Relaxed crystal structures

GaTaO4 (I41md), relaxed in r2SCANh:
{"group": "I4_1md", "cell": {"a": 6.542, "c": 6.036}, "sites": [["Ga", "4a", 0, 0, 0], ["Ta", "4a", 0, 0, 0.5102], ["O", "8b", 0, 0.2996, -0.0067], ["O", "8b", 0, 0.3044, 0.4987]]}

BiGaO3 (R3c), relaxed in r2SCANh:
{"group": "R3c", "cell": {"a": 5.515, "c": 13.723}, "sites": [["Bi", "6a", 0, 0, 0], ["Ga", "6a", 0, 0, 0.2216], ["O", "18b", 0.4545, 0.0178, 0.9529]]}

ZnInGaO4 (R3m), relaxed in r2SCAN:
{"group": "R3m", "cell": {"a": 3.311, "c": 25.764}, "sites": [["In", "3a", 0, 0, 0], ["Ga", "3a", 0, 0, 0.216], ["Zn", "3a", 0, 0, 0.7843], ["O", "3a", 0, 0, 0.2917], ["O", "3a", 0, 0, 0.1396], ["O", "3a", 0, 0, 0.7079], ["O", "3a", 0, 0, 0.882]]}

Zn5Ga2O8 (R3m), relaxed in r2SCAN:
{"group": "R3m", "cell": {"a": 3.195, "c": 57.226}, "sites": [["Ga", "3a", 0, 0, 0], ["Ga", "3a", 0, 0, 0.8103], ["Zn", "3a", 0, 0, 0.097], ["Zn", "3a", 0, 0, 0.1903], ["Zn", "3a", 0, 0, 0.2825], ["Zn", "3a", 0, 0, 0.7175], ["Zn", "3a", 0, 0, 0.903], ["O", "3a", 0, 0, 0.0626], ["O", "3a", 0, 0, 0.1436], ["O", "3a", 0, 0, 0.2246], ["O", "3a", 0, 0, 0.3168], ["O", "3a", 0, 0, 0.6832], ["O", "3a", 0, 0, 0.7754], ["O", "3a", 0, 0, 0.8452], ["O", "3a", 0, 0, 0.9374]]}

Zn2InGaO5 (P63/mmc), relaxed in r2SCAN:
{"group": "P6_3/mmc", "cell": {"a": 3.3, "c": 22.372}, "sites": [["In", "2a", 0, 0, 0], ["Ga", "2b", 0, 0, 0.25], ["Zn", "4f", "1/3", "2/3", 0.1357], ["O", "4f", "1/3", "2/3", 0.0482], ["O", "4e", 0, 0, 0.1623], ["O", "2c", "1/3", "2/3", 0.25]]}

Zn2InGaO5 (R3m), relaxed in r2SCANh:
{"group": "R3m", "cell": {"a": 3.261, "c": 33.947}, "sites": [["In", "3a", 0, 0, 0], ["Ga", "3a", 0, 0, 0.1665], ["Zn", "3a", 0, 0, 0.4229], ["Zn", "3a", 0, 0, 0.5769], ["O", "3a", 0, 0, 0.3653], ["O", "3a", 0, 0, 0.1079], ["O", "3a", 0, 0, 0.8331], ["O", "3a", 0, 0, 0.2251], ["O", "3a", 0, 0, 0.6345]]}

GaIrO3 (R-3), relaxed in r2SCAN:
{"group": "R-3", "cell": {"a": 5.135, "c": 13.696}, "sites": [["Ga", "6c", 0, 0, 0.3591], ["Ir", "6c", 0, 0, 0.1544], ["O", "18f", 0.2995, -0.0037, 0.2536]]}

Zn8In3Ga5O20 (R3m), relaxed in r2SCAN:
{"group": "R3m", "cell": {"a": 6.533, "c": 33.581}, "sites": [["Ga", "3a", 0, 0, 0], ["In", "9b", 0.5, 0.5, 0.0001], ["Ga", "3a", 0, 0, 0.1675], ["Ga", "9b", 0.5003, 0.4997, 0.1663], ["Zn", "3a", 0, 0, 0.4236], ["Zn", "9b", 0.5023, 0.4977, 0.4225], ["Zn", "3a", 0, 0, 0.5765], ["Zn", "9b", 0.4981, 0.5019, 0.5775], ["O", "3a", 0, 0, 0.3651], ["O", "9b", 0.5103, 0.4897, 0.3642], ["O", "3a", 0, 0, 0.1089], ["O", "9b", 0.5012, 0.4988, 0.1074], ["O", "3a", 0, 0, 0.499], ["O", "9b", 0.5001, 0.4999, 0.5002], ["O", "3a", 0, 0, 0.2265], ["O", "9b", 0.4995, 0.5005, 0.2249], ["O", "3a", 0, 0, 0.635], ["O", "9b", 0.49, 0.51, 0.6358]]}

Zn8In3Ga5O20 (P63/mmc), relaxed in r2SCAN:
{"group": "P6_3/mmc", "cell": {"a": 6.537, "c": 22.366}, "sites": [["Ga", "2a", 0, 0, 0], ["In", "6g", 0.5, 0, 0], ["Ga", "2b", 0, 0, 0.25], ["Ga", "6h", 0.5005, 0.001, 0.25], ["Zn", "4f", "1/3", "2/3", 0.1352], ["Zn", "12k", 0.835, 0.67, 0.1337], ["O", "4f", "1/3", "2/3", 0.0474], ["O", "12k", 0.8435, 0.687, 0.0463], ["O", "4e", 0, 0, 0.1629], ["O", "12k", 0.5006, 0.0012, 0.1614], ["O", "2c", "1/3", "2/3", 0.25], ["O", "6h", 0.8329, 0.6658, 0.25]]}

Zn8In3Ga5O20 (P1), relaxed in r2SCAN:
{"group": "P1", "cell": {"a": 6.519, "b": 6.522, "c": 11.918, "alpha": 74.12, "beta": 74.15, "gamma": 60.15}, "sites": [["Zn", "1a", 0, 0, 0], ["Zn", "1a", 0.0022, 0.4975, 0.993], ["Zn", "1a", 0.1605, 0.6535, 0.528], ["Zn", "1a", 0.1624, 0.1537, 0.5275], ["Zn", "1a", 0.414, 0.9065, 0.7672], ["Zn", "1a", 0.5127, 0.4932, 0.996], ["Zn", "1a", 0.5822, 0.08, 0.2629], ["Zn", "1a", 0.9178, 0.9101, 0.7585], ["In", "1a", 0.0813, 0.0746, 0.2664], ["In", "1a", 0.0892, 0.5736, 0.2585], ["In", "1a", 0.5848, 0.5719, 0.2613], ["Ga", "1a", 0.4189, 0.4007, 0.7656], ["Ga", "1a", 0.5068, 0.9915, 0.0006], ["Ga", "1a", 0.664, 0.149, 0.5327], ["Ga", "1a", 0.6667, 0.6565, 0.5205], ["Ga", "1a", 0.9179, 0.4039, 0.7612], ["O", "1a", 0.0875, 0.0883, 0.7449], ["O", "1a", 0.0978, 0.5639, 0.7517], ["O", "1a", 0.2232, 0.7072, 0.3559], ["O", "1a", 0.2264, 0.2092, 0.3541], ["O", "1a", 0.3611, 0.8533, 0.9512], ["O", "1a", 0.3663, 0.3269, 0.9422], ["O", "1a", 0.4517, 0.9424, 0.1628], ["O", "1a", 0.4563, 0.4332, 0.1657], ["O", "1a", 0.4963, 0.473, 0.5665], ["O", "1a", 0.5005, 0.9619, 0.5621], ["O", "1a", 0.5834, 0.0944, 0.7357], ["O", "1a", 0.586, 0.5653, 0.7577], ["O", "1a", 0.7135, 0.2114, 0.3659], ["O", "1a", 0.7191, 0.7087, 0.3577], ["O", "1a", 0.8382, 0.8547, 0.9471], ["O", "1a", 0.8608, 0.3482, 0.9354], ["O", "1a", 0.9396, 0.9452, 0.171], ["O", "1a", 0.9488, 0.4388, 0.1644], ["O", "1a", 0.9605, 0.4833, 0.5744], ["O", "1a", 0.9738, 0.9767, 0.565]]}
